Relaxed structures: PbTiO3/CaSn0.75Ge0.25O3 on CaTiO3(001)

Each layer is strained to the substrate's lattice, and an alloy is one ordered cell. In a superlattice, the layers' middles were held while the interfaces relaxed.

Bulk CaSn0.75Ge0.25O3, strained in its (001) plane, started from a⁻a⁻c⁻ tilts (CaSn0.75Ge0.25O3), relaxed in r2SCAN:
{"group": "P-1", "cell": {"a": 5.401, "b": 5.401, "c": 7.938, "alpha": 90.23, "beta": 90.3, "gamma": 90.0}, "sites": [["Ca", "2i", 0.0486, 0.4902, 0.2599], ["Ca", "2i", 0.457, 0.9898, 0.7413], ["Ge", "1h", 0.5, 0.5, 0.5], ["O", "2i", 0.0279, 0.0904, 0.7482], ["O", "2i", 0.1897, 0.6878, 0.9498], ["O", "2i", 0.2166, 0.6935, 0.5457], ["O", "2i", 0.3023, 0.217, 0.454], ["O", "2i", 0.3107, 0.1891, 0.0513], ["O", "2i", 0.4744, 0.5888, 0.2624], ["Sn", "1a", 0, 0, 0], ["Sn", "1b", 0, 0, 0.5], ["Sn", "1e", 0.5, 0.5, 0]]}

A superlattice of the two layers (11 Ca, 3 Ge, 72 O, 13 Pb, 8 Sn and 13 Ti atoms), relaxed in r2SCAN:
120
Lattice="5.401 0 0 0 5.401 0 0.0874 0.1111 48.1767" pbc="T T T"
Sn 0.007 5.371 0.032
Ti 2.646 2.67 0.215
O 3.768 1.138 0.368
O 4.262 3.764 0.374
O 0.446 0.124 2.042
Ca 5.357 2.492 2.015
Ca 2.748 5.167 2.033
O 2.3 2.793 2.099
O 3.749 1.175 3.63
O 4.243 3.77 3.618
Sn 5.407 0.017 3.989
Ge 2.733 2.714 4.011
O 1.194 1.649 4.344
O 1.674 4.24 4.329
Ca 2.667 0.286 5.877
O 3.21 2.588 5.871
Ca 0.085 2.961 5.888
O 4.931 5.272 5.949
O 1.052 1.718 7.531
O 1.716 4.416 7.539
Sn 0.032 0.042 7.938
Sn 2.732 2.742 7.938
O 3.748 1.069 8.336
O 4.413 3.767 8.345
O 0.528 0.203 9.937
Ca 5.386 2.521 9.991
O 2.261 2.892 10.02
Ca 2.794 5.191 10
O 3.792 1.231 11.544
O 4.275 3.829 11.542
Sn 0.048 0.063 11.907
Ge 2.748 2.763 11.907
O 1.221 1.697 12.271
O 1.705 4.296 12.27
Ca 2.703 0.335 13.813
O 3.235 2.635 13.793
Ca 0.11 3.006 13.822
O 4.968 5.324 13.877
O 1.084 1.757 15.457
O 1.745 4.462 15.491
Sn 0.056 0.091 15.88
Sn 2.764 2.784 15.867
O 3.764 1.102 16.262
O 4.446 3.807 16.291
O 0.52 0.265 17.885
O 2.306 2.91 17.938
Ca 2.802 5.243 17.94
Ca 5.412 2.596 17.975
O 3.8 1.294 19.533
O 4.263 3.892 19.545
Ge 2.727 2.802 19.817
Sn 0.065 0.114 19.866
O 1.699 4.333 20.074
O 1.178 1.805 20.184
O 3.098 2.813 21.804
Pb 2.76 0.213 21.877
Ca 0.117 2.985 21.942
O 5.253 5.401 21.89
O 1.249 1.637 23.643
O 1.569 4.271 23.725
Ti 2.84 2.877 23.75
Ti 0.083 0.19 23.878
O 4.322 3.963 23.932
O 3.957 1.281 23.953
O 0.194 0.098 25.851
Pb 2.801 0.184 25.902
O 2.689 2.767 25.89
Pb 0.124 2.889 25.874
Ti 0.109 0.155 27.935
O 1.623 1.252 27.938
O 4.298 1.586 27.868
Ti 2.786 2.855 27.86
O 1.256 3.959 27.932
O 3.99 4.294 27.861
O 0.071 0.095 29.928
Pb 2.801 0.148 29.942
Pb 0.085 2.845 29.939
O 2.807 2.792 29.943
Ti 0.087 0.114 31.963
O 3.965 1.291 31.965
O 1.265 1.637 31.96
Ti 2.788 2.814 31.963
O 4.311 3.991 31.965
O 1.611 4.337 31.96
O 0.092 0.113 33.989
Pb 2.787 0.113 33.989
Pb 0.088 2.814 33.989
O 2.784 2.814 33.989
Ti 0.087 0.113 36.016
O 1.611 1.29 36.019
O 4.311 1.636 36.014
Ti 2.788 2.813 36.016
O 1.265 3.991 36.019
O 3.965 4.337 36.014
O 0.083 0.113 38.043
Pb 2.789 0.113 38.043
Pb 0.087 2.813 38.043
O 2.792 2.813 38.043
Ti 0.093 0.094 40.021
O 1.616 4.374 40.049
O 3.971 1.309 40.084
O 1.245 1.664 40.054
Ti 2.783 2.792 40.115
O 4.31 4.02 40.079
O 0.125 0.139 42.107
Pb 0.099 2.775 42.079
O 2.742 2.857 42.055
Pb 2.78 5.468 42.079
Ti 5.473 5.488 44.044
O 4.305 1.666 44.058
O 3.963 4.365 44.066
O 1.564 1.366 44.169
Ti 2.802 2.787 44.221
O 1.298 4.066 44.178
O 2.927 2.83 46.134
Pb 5.478 2.768 46.1
Pb 2.786 5.469 46.104
O 5.318 0.162 46.151
O 1.169 1.801 48.098
O 1.794 4.424 48.1
